Relaxed surfaces of Rb7Mo3O13 (P-1)

Miller indices refer to the conventional cell with roughly a = 8.1 Å, b = 6.2 Å, c = 19.2 Å, alpha = 92.0°, beta = 90.8°, gamma = 91.1°. A slab's termination, or an adsorbate's site, needn't be the most stable one. Unless it was free, the lattice is the bulk crystal's, which may come from another functional.

A (100) slab (6 Mo, 26 O and 14 Rb atoms, net moment 2 μB), relaxed in r2SCAN+U with the first 14 atoms held:
46
Lattice="6.1865 0 0 0.8843 19.3259 0 0 0 24.0363" pbc="T T F"
O 6.227 4.914 9.143
O 4.426 17.346 9.106
Rb 1.699 0.766 9.447
O 2.603 5.532 10.369
Rb 2.086 12.204 10.63
O 1.987 8.939 10.677
Rb 4.559 3.25 10.75
O 5.084 10.387 10.845
Rb 2.511 16.076 10.772
Rb 4.985 7.121 10.892
O 4.468 13.794 11.153
Rb 5.372 18.56 12.075
O 2.645 1.98 12.416
O 0.844 14.411 12.379
O 5.368 18.396 6.666
Rb 2.773 16.724 6.842
Rb 4.972 6.252 7.132
O 2.155 6.082 7.548
Rb 2.024 9.013 7.956
O 5.133 8.729 8.411
O 2.057 14.589 8.421
Mo 5.684 18.374 8.389
O 3.719 11.268 8.481
O 6.555 11.277 8.543
Rb 5.299 13.969 8.491
O 2.411 3.355 8.576
O 1.127 17.747 8.733
Mo 1.801 4.969 8.9
Mo 5.125 10.4 9.086
O 4.688 0.639 9.17
Mo 1.947 8.926 12.437
O 2.384 18.687 12.352
Mo 5.27 14.357 12.623
O 5.944 1.579 12.79
O 4.66 15.971 12.947
Rb 1.772 5.355 13.03
O 0.518 8.046 12.98
O 3.354 8.06 13.041
Mo 1.387 0.952 13.133
O 5.013 4.735 13.1
O 1.937 10.597 13.111
Rb 5.048 10.313 13.566
O 4.916 13.243 13.974
Rb 2.099 13.073 14.391
Rb 4.297 2.601 14.681
O 1.703 0.93 14.857

A (100) slab with H added as an adsorbate (1 H, 6 Mo, 26 O and 14 Rb atoms, net moment 1 μB), relaxed in r2SCAN+U with the first 18 atoms held:
47
Lattice="6.1865 0 0 0.8843 19.3259 0 0 0 24.0363" pbc="T T F"
O 5.368 18.396 6.673
Rb 2.773 16.724 6.849
Rb 4.972 6.252 7.139
O 2.155 6.082 7.554
Rb 2.024 9.013 7.963
O 5.133 8.729 8.418
O 2.057 14.589 8.428
Mo 5.684 18.374 8.396
O 3.719 11.268 8.487
O 6.555 11.277 8.55
Rb 5.299 13.969 8.498
O 2.411 3.355 8.583
O 1.127 17.747 8.74
Mo 1.801 4.969 8.906
Mo 5.125 10.4 9.093
O 4.426 17.346 9.113
O 4.688 0.639 9.177
O 6.227 4.914 9.15
Rb 1.632 0.794 9.566
O 2.649 5.531 10.364
Rb 2.097 12.331 10.47
Rb 4.532 3.004 10.579
O 2.072 9.017 10.689
Rb 2.539 16.261 10.798
Rb 4.838 7.305 10.865
O 5.088 10.319 10.851
O 4.435 13.81 11.176
O 0.901 2.469 11.792
O 2.639 19.086 12.024
O 0.876 14.388 12.276
Rb 5.547 18.745 12.293
Mo 1.919 8.946 12.439
Mo 5.312 14.376 12.601
H 2.456 18.543 12.797
Rb 1.556 5.351 12.914
O 0.45 8.065 12.888
O 4.738 15.991 12.967
O 3.286 8.035 13.084
O 1.904 10.593 13.15
O 3.316 1.655 13.349
Mo 1.519 1.75 13.307
Rb 5.021 10.377 13.566
O 5.006 13.263 13.971
O 0.462 0.589 14.161
Rb 2.154 13.127 14.297
O 1.248 3.137 14.429
Rb 4.942 2.234 15.389

A (100) slab with H added as an adsorbate (1 H, 6 Mo, 26 O and 14 Rb atoms, net moment 1 μB), relaxed in r2SCAN+U with the first 18 atoms held:
47
Lattice="6.1865 0 0 0.8843 19.3259 0 0 0 24.0363" pbc="T T F"
O 5.368 18.396 6.673
Rb 2.773 16.724 6.849
Rb 4.972 6.252 7.139
O 2.155 6.082 7.554
Rb 2.024 9.013 7.963
O 5.133 8.729 8.418
O 2.057 14.589 8.428
Mo 5.684 18.374 8.396
O 3.719 11.268 8.487
O 6.555 11.277 8.55
Rb 5.299 13.969 8.498
O 2.411 3.355 8.583
O 1.127 17.747 8.74
Mo 1.801 4.969 8.906
Mo 5.125 10.4 9.093
O 4.426 17.346 9.113
O 4.688 0.639 9.177
O 6.227 4.914 9.15
Rb 1.687 0.876 9.312
O 2.629 5.578 10.342
Rb 2.085 12.179 10.518
O 2.079 9.05 10.704
Rb 2.478 16.103 10.746
Rb 4.543 3.289 10.793
Rb 4.933 7.154 10.945
O 5.094 10.357 10.852
O 4.383 13.77 11.159
O 1.381 2.676 11.558
Rb 5.227 18.414 12.037
O 2.564 19.25 12.232
O 0.806 14.385 12.276
Mo 1.971 8.95 12.458
Mo 5.245 14.306 12.601
Mo 1.062 1.486 12.818
Rb 1.656 5.27 12.946
O 0.526 8.057 12.938
O 5.486 1.36 13.017
O 4.607 15.896 12.998
O 3.365 8.079 13.092
O 4.796 4.896 13.174
O 1.93 10.603 13.169
H 4.71 5.807 13.475
Rb 5.074 10.298 13.585
O 4.966 13.176 13.953
O 1.806 2.051 14.321
Rb 2.106 13.081 14.306
Rb 4.391 2.927 14.912

A (100) slab (6 Mo, 26 O and 14 Rb atoms, net moment 2 μB), relaxed in r2SCAN+U with the first 18 atoms held:
46
Lattice="6.1865 0 0 0.8843 19.3259 0 0 0 24.0363" pbc="T T F"
O 5.368 18.396 6.673
Rb 2.773 16.724 6.849
Rb 4.972 6.252 7.139
O 2.155 6.082 7.554
Rb 2.024 9.013 7.963
O 5.133 8.729 8.418
O 2.057 14.589 8.428
Mo 5.684 18.374 8.396
O 3.719 11.268 8.487
O 6.555 11.277 8.55
Rb 5.299 13.969 8.498
O 2.411 3.355 8.583
O 1.127 17.747 8.74
Mo 1.801 4.969 8.906
Mo 5.125 10.4 9.093
O 4.426 17.346 9.113
O 4.688 0.639 9.177
O 6.227 4.914 9.15
Rb 1.684 0.876 9.324
O 2.637 5.578 10.337
Rb 2.086 12.194 10.507
Rb 4.542 3.248 10.69
O 2.048 9.082 10.699
Rb 2.481 16.099 10.738
O 5.09 10.369 10.852
Rb 4.95 7.121 11.027
O 4.378 13.8 11.167
O 1.376 2.724 11.543
Rb 5.229 18.454 12.053
O 0.802 14.425 12.275
O 2.579 19.32 12.265
Mo 1.961 9.006 12.456
Mo 5.242 14.346 12.604
Mo 1.062 1.558 12.824
O 5.485 1.417 13.022
Rb 1.713 5.333 12.953
O 0.527 8.116 12.966
O 4.602 15.938 12.993
O 4.926 4.773 13.053
O 3.356 8.139 13.087
O 1.929 10.668 13.151
Rb 5.066 10.34 13.583
O 4.969 13.225 13.964
O 1.8 2.151 14.322
Rb 2.104 13.124 14.304
Rb 4.396 2.937 14.952
